Relaxed crystal structures

Cu2MgSiSe3S (Cm), relaxed in r2SCAN+rVV10:
{"group": "Cm", "cell": {"a": 7.896, "b": 7.909, "c": 6.597, "beta": 126.25}, "sites": [["Cu", "4b", 0, 0.2358, 0], ["Mg", "2a", 0.4812, 0, 0.4734], ["Si", "2a", -0.001, 0, 0.4829], ["Se", "2a", 0.6389, 0, 0.2246], ["Se", "4b", 0.1238, 0.2304, 0.7428], ["S", "2a", 0.0961, 0, 0.2383]]}

Cu2MgGeTe3S (Cm), relaxed in r2SCAN+rVV10:
{"group": "Cm", "cell": {"a": 8.434, "b": 8.428, "c": 7.072, "beta": 125.72}, "sites": [["Cu", "4b", 0, 0.2243, 0], ["Mg", "2a", 0.4549, 0, 0.4452], ["Ge", "2a", 0.0065, 0, 0.4709], ["Te", "2a", 0.6231, 0, 0.1983], ["Te", "4b", 0.1278, 0.2436, 0.7492], ["S", "2a", 0.0967, 0, 0.2187]]}

Cu2Ga2Te3S (Fmm2), relaxed in r2SCAN+rVV10:
{"group": "Fmm2", "cell": {"a": 8.165, "b": 8.257, "c": 11.663}, "sites": [["Cu", "8c", 0, 0.2231, 0], ["Ga", "8d", 0.2326, 0, 0.2322], ["Te", "4a", 0, 0, 0.6019], ["Te", "8b", 0.25, 0.25, 0.3702], ["S", "4a", 0, 0, 0.1128]]}

Cu2MgSiTe3Se (Cm), relaxed in r2SCAN+rVV10:
{"group": "Cm", "cell": {"a": 8.488, "b": 8.499, "c": 7.091, "beta": 125.96}, "sites": [["Cu", "4b", 0, 0.2381, 0], ["Mg", "2a", 0.4709, 0, 0.4694], ["Si", "2a", 0.0039, 0, 0.4822], ["Te", "2a", 0.634, 0, 0.2201], ["Te", "4b", 0.1294, 0.2347, 0.7531], ["Se", "2a", 0.0944, 0, 0.2296]]}

CaCu2SiTe3S (Cm), relaxed in r2SCAN+rVV10:
{"group": "Cm", "cell": {"a": 9.295, "b": 8.562, "c": 6.809, "beta": 130.56}, "sites": [["Cu", "4b", 0, 0.2329, 0], ["Ca", "2a", 0.3957, 0, 0.3181], ["Si", "2a", 0.0145, 0, 0.4763], ["Te", "2a", 0.6633, 0, 0.2176], ["Te", "4b", 0.1373, 0.2373, 0.7583], ["S", "2a", 0.0645, 0, 0.2114]]}

Cu2ZnSiTe3S (Cm), relaxed in r2SCAN+rVV10:
{"group": "Cm", "cell": {"a": 8.123, "b": 8.209, "c": 6.976, "beta": 124.76}, "sites": [["Cu", "4b", 0, 0.2231, 0], ["Zn", "2a", 0.4688, 0, 0.4617], ["Si", "2a", 0.0058, 0, 0.4628], ["Te", "2a", 0.6224, 0, 0.2071], ["Te", "4b", 0.1207, 0.2427, 0.7341], ["S", "2a", 0.1085, 0, 0.2326]]}
